Relaxed crystal structures

Mo3SiC (Cmcm), relaxed in r2SCAN:
{"group": "Cmcm", "cell": {"a": 3.193, "b": 10.202, "c": 7.956}, "sites": [["Mo", "4c", 0, 0.0636, 0.25], ["Mo", "8f", 0, 0.366, 0.0549], ["Si", "4c", 0, 0.7467, 0.25], ["C", "4a", 0, 0, 0]]}

Mo3AlC (Cmcm), relaxed in r2SCAN:
{"group": "Cmcm", "cell": {"a": 3.101, "b": 10.39, "c": 8.386}, "sites": [["Mo", "4c", 0, 0.0305, 0.25], ["Mo", "8f", 0, 0.3685, 0.0443], ["Al", "4c", 0, 0.7418, 0.25], ["C", "4a", 0, 0, 0]]}

YRe2AlC (Cmcm), relaxed in r2SCAN:
{"group": "Cmcm", "cell": {"a": 3.991, "b": 10.65, "c": 7.577}, "sites": [["Y", "4c", 0, 0.5387, 0.25], ["Re", "8f", 0, 0.8221, 0.0591], ["Al", "4c", 0, 0.2605, 0.25], ["C", "4a", 0, 0, 0]]}

YMo2SiC (Cmcm), relaxed in r2SCAN:
{"group": "Cmcm", "cell": {"a": 3.707, "b": 11.368, "c": 7.648}, "sites": [["Y", "4c", 0, 0.5346, 0.25], ["Mo", "8f", 0, 0.8303, 0.0593], ["Si", "4c", 0, 0.2537, 0.25], ["C", "4a", 0, 0, 0]]}

ThTc2SiC (Cmcm), relaxed in r2SCAN:
{"group": "Cmcm", "cell": {"a": 3.978, "b": 11.108, "c": 7.301}, "sites": [["Th", "4c", 0, 0.5483, 0.25], ["Tc", "8f", 0, 0.8298, 0.0614], ["Si", "4c", 0, 0.2691, 0.25], ["C", "4a", 0, 0, 0]]}

ScTc2SiC (Cmcm), relaxed in r2SCAN:
{"group": "Cmcm", "cell": {"a": 3.204, "b": 11.881, "c": 7.345}, "sites": [["Sc", "4c", 0, 0.5338, 0.25], ["Tc", "8f", 0, 0.8438, 0.0493], ["Si", "4c", 0, 0.2487, 0.25], ["C", "4a", 0, 0, 0]]}

NbMo2C2 (Cmcm), relaxed in PBEsol:
{"group": "Cmcm", "cell": {"a": 3.001, "b": 9.889, "c": 7.742}, "sites": [["Nb", "4c", 0, 0.0956, 0.25], ["Mo", "8f", 0, 0.3588, 0.0739], ["C", "4c", 0, 0.7577, 0.25], ["C", "4a", 0, 0, 0]]}

Nb3CAs (Cmcm), relaxed in PBEsol:
{"group": "Cmcm", "cell": {"a": 3.325, "b": 10.683, "c": 8.166}, "sites": [["Nb", "4c", 0, 0.0555, 0.25], ["Nb", "8f", 0, 0.3697, 0.0539], ["As", "4c", 0, 0.7434, 0.25], ["C", "4a", 0, 0, 0]]}

V3SiC (Cmcm), relaxed in r2SCAN:
{"group": "Cmcm", "cell": {"a": 3.046, "b": 9.694, "c": 7.758}, "sites": [["V", "4c", 0, 0.0475, 0.25], ["V", "8f", 0, 0.3657, 0.0499], ["Si", "4c", 0, 0.7464, 0.25], ["C", "4a", 0, 0, 0]]}
